Relaxed structures: P63/mmc MoS2(0001) on P-1 Ca2V2O7(001)

10 cells of MoS2(0001) on 2 of Ca2V2O7(001), with [1-210] along [100]; the film is strained by +4.7% and −0.1% in the plane and −0.6% along its normal. The learned potential PET-MAD placed the film on the substrate, for up to three pairs of terminations. DFT then relaxed up to 6 Å on each side of the interface, with the rest of the substrate held and the rest of the film rigid, and the same atoms of each slab alone.

The interface (24 Ca, 40 Mo, 84 O, 80 S and 24 V atoms), relaxed in r2SCAN+rVV10:
252
Lattice="6.6486 0 0 1.6758 13.7286 0 0 0 56" pbc="T T F"
O 3.569 1.613 7.185
O 4.407 8.477 7.185
O 0.519 1.818 7.713
O 1.357 8.683 7.713
O 5.007 3.964 7.795
O 5.845 10.828 7.795
O 6.789 6.246 7.962
Ca 4.532 6.264 8.023
Ca 5.37 13.128 8.023
O 7.627 13.11 7.962
V 4.084 2.631 8.38
Ca 0.667 4.024 8.364
V 4.922 9.496 8.38
Ca 1.504 10.888 8.364
V 6.723 0.667 8.767
V 7.561 7.531 8.767
O 2.492 6.526 8.997
O 3.33 13.39 8.997
O 2.723 3.261 9.221
O 3.561 10.125 9.221
O 5.067 1.524 9.395
O 5.905 8.388 9.395
O 4.552 5.775 10.288
O 5.39 12.639 10.288
O 0.489 0.94 10.628
O 6.795 4.028 10.568
O 1.327 7.804 10.628
O 7.633 10.892 10.568
V 2.813 6.795 10.824
V 3.651 13.659 10.824
V 5.509 4.818 11.354
V 6.347 11.682 11.354
O 2.939 1.102 11.534
Ca 2.18 3.286 11.516
O 3.777 7.967 11.534
Ca 3.018 10.15 11.516
Ca 5.206 1.323 11.892
O 2.341 5.623 11.894
Ca 6.044 8.187 11.892
O 3.179 12.488 11.894
O 4.545 3.616 12.13
O 5.383 10.48 12.13
O 6.145 5.851 12.521
O 6.983 12.716 12.521
O 0.357 1.449 13.491
O 1.195 8.313 13.491
O 1.939 3.68 13.89
O 2.777 10.544 13.89
O 4.129 1.684 14.077
Ca 1.303 5.969 14.075
O 4.967 8.548 14.077
Ca 2.141 12.833 14.075
Ca 4.337 4.003 14.491
O 3.559 6.172 14.49
Ca 5.175 10.867 14.491
O 4.397 13.037 14.49
V 0.982 2.476 14.686
V 1.82 9.341 14.686
V 3.64 0.539 15.175
V 4.478 7.403 15.175
O 6.014 6.369 15.326
O 6.852 13.233 15.326
O 6.347 3.243 15.503
O 7.185 10.107 15.503
O 1.978 1.535 15.76
O 2.816 8.399 15.76
O 1.446 5.657 16.533
O 2.284 12.521 16.533
O 3.726 3.948 16.789
O 4.564 10.812 16.789
O 4.059 0.823 16.967
O 4.897 7.687 16.967
V 6.433 6.652 17.117
V 7.271 13.517 17.117
V 2.442 4.715 17.606
V 3.28 11.579 17.606
O 6.514 1.019 17.803
Ca 5.736 3.188 17.802
O 7.352 7.883 17.803
Ca 6.574 10.052 17.802
Ca 2.121 1.222 18.217
O 5.944 5.507 18.215
Ca 2.959 8.086 18.217
O 6.782 12.372 18.215
O 1.485 3.511 18.402
O 2.323 10.375 18.402
O 3.067 5.742 18.801
O 3.905 12.607 18.801
O 3.928 1.34 19.771
O 4.766 8.204 19.771
O 5.518 3.572 20.162
O 6.362 10.436 20.161
O 1.077 1.575 20.39
Ca 4.855 5.867 20.378
O 1.908 8.435 20.397
Ca 5.712 12.73 20.375
Ca 1.258 3.928 20.76
O 7.113 6.093 20.752
Ca 2.103 10.783 20.756
O 7.974 12.957 20.764
V 4.563 2.366 20.947
V 5.4 9.234 20.945
V 0.607 0.413 21.469
V 1.42 7.271 21.468
O 2.897 6.229 21.646
O 3.765 13.105 21.644
O 3.27 3.136 21.742
O 4.114 10.009 21.741
O 5.53 1.414 22.021
O 6.352 8.277 22.026
O 4.961 5.606 22.802
O 5.834 12.457 22.804
O 0.676 3.897 23.029
O 1.541 10.741 23.021
O 0.993 0.712 23.285
O 1.777 7.536 23.29
V 3.338 6.496 23.482
V 4.219 13.367 23.475
V 5.958 4.557 23.834
V 6.842 11.419 23.839
Ca 2.704 3.099 23.95
Ca 3.578 9.994 23.963
O 3.374 0.89 24.267
Ca 5.619 1 24.315
O 4.157 7.763 24.274
Ca 6.413 7.848 24.324
O 5.028 3.259 24.469
O 2.88 5.343 24.539
O 5.902 10.131 24.491
O 3.76 12.223 24.54
O 6.47 5.61 25.009
O 7.4 12.478 24.988
S 2.487 7.233 27.343
S 2.484 1.743 27.364
S 5.818 1.722 27.366
S 0.856 4.463 27.367
S 4.164 4.479 27.357
S 5.824 7.249 27.362
S 4.143 9.983 27.362
S 7.489 9.983 27.362
S 2.499 12.719 27.379
S 5.798 12.71 27.376
Mo 0.828 0.83 28.905
Mo 4.142 0.827 28.895
Mo 2.503 3.584 28.909
Mo 5.823 3.585 28.887
Mo 0.836 6.322 28.878
Mo 4.155 6.327 28.874
Mo 2.49 9.07 28.896
Mo 5.818 9.083 28.893
Mo 4.149 11.822 28.912
Mo 7.478 11.825 28.9
S 2.493 1.735 30.433
S 5.809 1.738 30.421
S 0.833 4.487 30.427
S 4.169 4.495 30.424
S 2.494 7.218 30.414
S 5.819 7.226 30.409
S 4.152 9.967 30.429
S 7.479 9.973 30.427
S 2.489 12.722 30.445
S 5.817 12.721 30.439
S 0.826 0.88 33.529
S 4.15 0.88 33.529
S 2.491 3.626 33.529
S 5.815 3.626 33.529
S 0.831 6.371 33.529
S 4.155 6.371 33.529
S 2.496 9.117 33.529
S 5.82 9.117 33.529
S 4.161 11.863 33.529
S 7.485 11.863 33.529
Mo 2.489 1.781 35.066
Mo 5.813 1.781 35.066
Mo 0.829 4.527 35.066
Mo 4.154 4.527 35.066
Mo 2.494 7.273 35.066
Mo 5.819 7.273 35.066
Mo 4.159 10.019 35.066
Mo 7.483 10.019 35.066
Mo 2.5 12.764 35.066
Mo 5.824 12.764 35.066
S 0.827 0.88 36.604
S 4.151 0.88 36.604
S 2.492 3.626 36.604
S 5.816 3.626 36.604
S 0.833 6.372 36.604
S 4.157 6.372 36.604
S 2.498 9.117 36.604
S 5.822 9.117 36.604
S 4.162 11.863 36.604
S 7.487 11.863 36.604
S 2.491 1.786 39.694
S 5.815 1.786 39.694
S 0.831 4.532 39.694
S 4.156 4.532 39.694
S 2.496 7.278 39.694
S 5.821 7.278 39.694
S 4.161 10.024 39.694
S 7.485 10.024 39.694
S 2.502 12.769 39.694
S 5.826 12.769 39.694
Mo 0.827 0.884 41.231
Mo 4.151 0.884 41.231
Mo 2.492 3.63 41.231
Mo 5.816 3.63 41.231
Mo 0.833 6.376 41.231
Mo 4.157 6.376 41.231
Mo 2.497 9.121 41.231
Mo 5.822 9.121 41.231
Mo 4.162 11.867 41.231
Mo 7.487 11.867 41.231
S 2.49 1.786 42.768
S 5.814 1.786 42.768
S 0.83 4.532 42.768
S 4.155 4.532 42.768
S 2.495 7.278 42.768
S 5.82 7.278 42.768
S 4.16 10.023 42.768
S 7.484 10.023 42.768
S 2.501 12.769 42.768
S 5.825 12.769 42.768
S 0.826 0.873 45.818
S 4.15 0.873 45.818
S 2.491 3.618 45.818
S 5.815 3.618 45.818
S 0.831 6.364 45.818
S 4.156 6.364 45.818
S 2.496 9.11 45.818
S 5.821 9.11 45.818
S 4.161 11.855 45.818
S 7.485 11.855 45.818
Mo 2.489 1.775 47.356
Mo 5.813 1.775 47.356
Mo 0.83 4.521 47.356
Mo 4.154 4.521 47.356
Mo 2.494 7.266 47.356
Mo 5.819 7.266 47.356
Mo 4.159 10.012 47.356
Mo 7.484 10.012 47.356
Mo 2.5 12.758 47.356
Mo 5.824 12.758 47.356
S 0.826 0.873 48.892
S 4.15 0.873 48.892
S 2.491 3.619 48.892
S 5.815 3.619 48.892
S 0.832 6.365 48.892
S 4.156 6.365 48.892
S 2.497 9.11 48.892
S 5.821 9.11 48.892
S 4.161 11.856 48.892
S 7.486 11.856 48.892

The strained slab of P63/mmc MoS2(0001) alone (40 Mo and 80 S atoms), relaxed in r2SCAN+rVV10:
120
Lattice="6.6486 0 0 1.6758 13.7286 0 0 0 34.56" pbc="T T F"
S 2.479 1.712 6.526
S 5.804 1.712 6.526
S 0.82 4.457 6.526
S 4.144 4.457 6.526
S 2.485 7.203 6.526
S 5.809 7.203 6.526
S 4.15 9.949 6.526
S 7.474 9.949 6.526
S 2.49 12.694 6.526
S 5.815 12.694 6.526
Mo 0.817 0.81 8.057
Mo 4.141 0.81 8.057
Mo 2.482 3.556 8.057
Mo 5.806 3.556 8.057
Mo 0.822 6.302 8.057
Mo 4.146 6.302 8.057
Mo 2.487 9.047 8.057
Mo 5.811 9.047 8.057
Mo 4.152 11.793 8.057
Mo 7.476 11.793 8.057
S 2.479 1.711 9.589
S 5.804 1.711 9.589
S 0.82 4.457 9.589
S 4.144 4.457 9.589
S 2.485 7.203 9.589
S 5.809 7.203 9.589
S 4.15 9.948 9.589
S 7.474 9.948 9.589
S 2.49 12.694 9.589
S 5.815 12.694 9.589
S 0.818 0.804 12.662
S 4.142 0.804 12.662
S 2.482 3.55 12.662
S 5.807 3.55 12.662
S 0.823 6.296 12.662
S 4.147 6.296 12.662
S 2.488 9.041 12.662
S 5.812 9.041 12.662
S 4.153 11.787 12.662
S 7.477 11.787 12.662
Mo 2.481 1.706 14.199
Mo 5.805 1.706 14.199
Mo 0.821 4.452 14.199
Mo 4.146 4.452 14.199
Mo 2.486 7.197 14.199
Mo 5.811 7.197 14.199
Mo 4.151 9.943 14.199
Mo 7.475 9.943 14.199
Mo 2.492 12.689 14.199
Mo 5.816 12.689 14.199
S 0.819 0.805 15.737
S 4.144 0.805 15.737
S 2.484 3.55 15.737
S 5.808 3.55 15.737
S 0.825 6.296 15.737
S 4.149 6.296 15.737
S 2.49 9.042 15.737
S 5.814 9.042 15.737
S 4.154 11.787 15.737
S 7.479 11.787 15.737
S 2.483 1.711 18.827
S 5.807 1.711 18.827
S 0.823 4.457 18.827
S 4.148 4.457 18.827
S 2.488 7.202 18.827
S 5.812 7.202 18.827
S 4.153 9.948 18.827
S 7.477 9.948 18.827
S 2.494 12.694 18.827
S 5.818 12.694 18.827
Mo 0.819 0.809 20.363
Mo 4.143 0.809 20.363
Mo 2.484 3.554 20.363
Mo 5.808 3.554 20.363
Mo 0.825 6.3 20.363
Mo 4.149 6.3 20.363
Mo 2.489 9.046 20.363
Mo 5.814 9.046 20.363
Mo 4.154 11.791 20.363
Mo 7.479 11.791 20.363
S 2.482 1.711 21.9
S 5.806 1.711 21.9
S 0.822 4.456 21.9
S 4.147 4.456 21.9
S 2.487 7.202 21.9
S 5.812 7.202 21.9
S 4.152 9.948 21.9
S 7.476 9.948 21.9
S 2.493 12.694 21.9
S 5.817 12.694 21.9
S 0.818 0.797 24.951
S 4.142 0.797 24.951
S 2.483 3.543 24.951
S 5.807 3.543 24.951
S 0.823 6.288 24.951
S 4.148 6.288 24.951
S 2.488 9.034 24.951
S 5.812 9.034 24.951
S 4.153 11.78 24.951
S 7.477 11.78 24.951
Mo 2.481 1.699 26.488
Mo 5.805 1.699 26.488
Mo 0.822 4.445 26.488
Mo 4.146 4.445 26.488
Mo 2.486 7.191 26.488
Mo 5.811 7.191 26.488
Mo 4.151 9.936 26.488
Mo 7.476 9.936 26.488
Mo 2.492 12.682 26.488
Mo 5.816 12.682 26.488
S 0.818 0.797 28.024
S 4.142 0.797 28.024
S 2.483 3.543 28.024
S 5.807 3.543 28.024
S 0.824 6.289 28.024
S 4.148 6.289 28.024
S 2.489 9.035 28.024
S 5.813 9.035 28.024
S 4.153 11.78 28.024
S 7.478 11.78 28.024

The interface (24 Ca, 40 Mo, 84 O, 80 S and 24 V atoms), relaxed in r2SCAN+rVV10:
252
Lattice="6.6486 0 0 1.6758 13.7286 0 0 0 57.6" pbc="T T F"
O 1.337 0.09 7.189
O 2.175 6.955 7.189
O 4.579 5.498 7.871
O 5.417 12.363 7.871
V 3.209 6.657 8.375
V 4.047 13.521 8.375
O 6.662 3.547 8.63
O 7.5 10.411 8.63
O 3.062 1.297 8.938
O 3.9 8.162 8.938
V 5.536 4.713 9.107
V 6.374 11.577 9.107
Ca 2.183 3.4 9.368
Ca 3.021 10.264 9.368
O 2.379 5.762 9.575
O 3.217 12.626 9.575
Ca 5.218 1.491 9.682
Ca 6.056 8.355 9.682
O 4.451 3.724 10.009
O 5.289 10.588 10.009
O 6.191 5.923 10.098
O 7.029 12.787 10.098
O 0.417 1.528 11.157
O 1.255 8.392 11.157
O 1.947 3.742 11.681
Ca 1.336 6.041 11.673
O 2.784 10.606 11.681
Ca 2.174 12.906 11.673
O 4.137 1.696 11.779
O 4.975 8.561 11.779
O 3.569 6.208 12.213
O 4.407 13.072 12.213
Ca 4.319 4.03 12.288
Ca 5.157 10.894 12.288
V 0.998 2.507 12.418
V 1.836 9.371 12.418
V 3.663 0.553 12.88
V 4.501 7.418 12.88
O 6.032 6.394 13.025
O 6.87 13.258 13.025
O 6.347 3.243 13.22
O 7.185 10.107 13.22
O 1.978 1.535 13.476
O 2.816 8.399 13.476
O 1.446 5.657 14.249
O 2.284 12.521 14.249
O 3.726 3.948 14.506
O 4.564 10.812 14.506
O 4.059 0.823 14.683
O 4.897 7.687 14.683
V 6.433 6.652 14.834
V 7.271 13.517 14.834
V 2.442 4.715 15.323
V 3.28 11.579 15.323
O 6.514 1.019 15.519
Ca 5.736 3.188 15.518
O 7.352 7.883 15.519
Ca 6.574 10.052 15.518
Ca 2.121 1.222 15.933
O 5.944 5.507 15.932
Ca 2.959 8.086 15.933
O 6.782 12.372 15.932
O 1.485 3.511 16.119
O 2.323 10.375 16.119
O 3.067 5.742 16.518
O 3.905 12.607 16.518
O 3.928 1.34 17.488
O 4.766 8.204 17.488
O 5.51 3.571 17.887
O 6.347 10.436 17.887
O 1.051 1.575 18.074
Ca 4.874 5.86 18.073
O 1.889 8.439 18.074
Ca 5.712 12.725 18.073
Ca 1.259 3.894 18.488
O 7.129 6.063 18.487
Ca 2.097 10.759 18.488
O 7.967 12.928 18.487
V 4.552 2.367 18.683
V 5.39 9.232 18.683
V 0.561 0.43 19.172
V 1.399 7.294 19.172
O 2.935 6.26 19.323
O 3.773 13.124 19.323
O 3.269 3.134 19.5
O 4.106 9.998 19.5
O 5.548 1.426 19.757
O 6.386 8.29 19.757
O 5.016 5.548 20.53
O 5.854 12.412 20.53
O 0.654 3.882 20.783
O 1.494 10.748 20.781
O 0.957 0.701 20.973
O 1.797 7.567 20.971
V 3.334 6.545 21.114
V 4.169 13.409 21.118
V 6.003 4.601 21.601
V 6.839 11.464 21.597
O 3.425 0.91 21.749
Ca 2.674 3.08 21.743
O 4.263 7.775 21.744
Ca 3.508 9.944 21.742
O 2.863 5.415 22.232
O 3.696 12.281 22.235
Ca 5.668 1.066 22.272
O 5.056 3.366 22.347
Ca 6.505 7.933 22.262
O 5.886 10.23 22.331
O 6.59 5.59 22.856
O 7.411 12.448 22.864
O 0.822 1.163 23.908
O 1.659 8.035 23.89
O 2.479 3.412 24.034
O 3.316 10.277 24.033
O 4.545 1.341 24.279
Ca 1.755 5.662 24.342
O 5.376 8.235 24.257
Ca 2.556 12.516 24.364
Ca 4.784 3.664 24.672
Ca 5.624 10.555 24.65
V 1.474 2.34 24.943
V 2.305 9.207 24.934
O 3.956 5.798 24.954
O 4.75 12.665 24.962
V 3.867 0.379 25.5
O 6.93 3.387 25.499
V 4.71 7.269 25.48
O 7.764 10.262 25.482
O 2.539 1.556 26.125
O 3.358 8.404 26.113
O 5.955 6.888 26.44
O 6.791 13.652 26.426
S 3.216 0.09 28.935
S 6.575 0.099 28.933
S 1.561 2.836 28.932
S 4.895 2.835 28.915
S 3.234 5.583 28.91
S 6.562 5.561 28.932
S 1.563 8.328 28.918
S 4.895 8.338 28.934
S 3.238 11.07 28.912
S 6.558 11.075 28.914
Mo 4.894 0.988 30.449
Mo 3.23 3.737 30.45
Mo 4.9 6.483 30.448
Mo 1.577 11.977 30.448
Mo 1.569 0.994 30.472
Mo 6.556 3.734 30.468
Mo 1.568 6.482 30.45
Mo 3.23 9.228 30.453
Mo 6.558 9.23 30.456
Mo 4.9 11.972 30.454
S 3.236 0.085 31.992
S 6.549 0.087 31.992
S 1.574 2.842 31.998
S 4.886 2.831 31.985
S 3.235 5.584 31.978
S 6.556 5.585 31.991
S 1.569 8.324 31.986
S 4.894 8.326 31.987
S 3.234 11.073 31.982
S 6.564 11.076 31.984
S 1.564 0.949 35.082
S 4.888 0.949 35.082
S 3.229 3.695 35.082
S 6.553 3.695 35.082
S 1.569 6.441 35.082
S 4.893 6.441 35.082
S 3.234 9.187 35.082
S 6.558 9.187 35.082
S 1.575 11.932 35.082
S 4.899 11.932 35.082
Mo 3.225 0.048 36.619
Mo 6.549 0.048 36.619
Mo 1.565 2.794 36.619
Mo 4.89 2.794 36.619
Mo 3.23 5.539 36.619
Mo 6.555 5.539 36.619
Mo 1.571 8.285 36.619
Mo 4.895 8.285 36.619
Mo 3.236 11.031 36.619
Mo 6.56 11.031 36.619
S 1.562 0.949 38.157
S 4.886 0.949 38.157
S 3.227 3.695 38.157
S 6.551 3.695 38.157
S 1.567 6.441 38.157
S 4.892 6.441 38.157
S 3.232 9.186 38.157
S 6.557 9.186 38.157
S 1.573 11.932 38.157
S 4.897 11.932 38.157
S 3.223 0.043 41.247
S 6.547 0.043 41.247
S 1.563 2.789 41.247
S 4.888 2.789 41.247
S 3.228 5.535 41.247
S 6.553 5.535 41.247
S 1.569 8.28 41.247
S 4.893 8.28 41.247
S 3.234 11.026 41.247
S 6.558 11.026 41.247
Mo 1.562 0.945 42.783
Mo 4.887 0.945 42.783
Mo 3.227 3.691 42.783
Mo 6.551 3.691 42.783
Mo 1.568 6.436 42.783
Mo 4.892 6.436 42.783
Mo 3.233 9.182 42.783
Mo 6.557 9.182 42.783
Mo 1.573 11.928 42.783
Mo 4.897 11.928 42.783
S 3.224 0.043 44.32
S 6.548 0.043 44.32
S 1.564 2.789 44.32
S 4.889 2.789 44.32
S 3.229 5.535 44.32
S 6.554 5.535 44.32
S 1.57 8.28 44.32
S 4.894 8.28 44.32
S 3.235 11.026 44.32
S 6.559 11.026 44.32
S 1.563 0.957 47.371
S 4.888 0.957 47.371
S 3.228 3.703 47.371
S 6.553 3.703 47.371
S 1.569 6.448 47.371
S 4.893 6.448 47.371
S 3.234 9.194 47.371
S 6.558 9.194 47.371
S 1.574 11.94 47.371
S 4.899 11.94 47.371
Mo 3.225 0.055 48.908
Mo 6.549 0.055 48.908
Mo 1.565 2.8 48.908
Mo 4.889 2.8 48.908
Mo 3.23 5.546 48.908
Mo 6.554 5.546 48.908
Mo 1.571 8.292 48.908
Mo 4.895 8.292 48.908
Mo 3.236 11.037 48.908
Mo 6.56 11.037 48.908
S 1.563 0.956 50.444
S 4.888 0.956 50.444
S 3.228 3.702 50.444
S 6.552 3.702 50.444
S 1.569 6.448 50.444
S 4.893 6.448 50.444
S 3.233 9.193 50.444
S 6.558 9.193 50.444
S 1.574 11.939 50.444
S 4.898 11.939 50.444
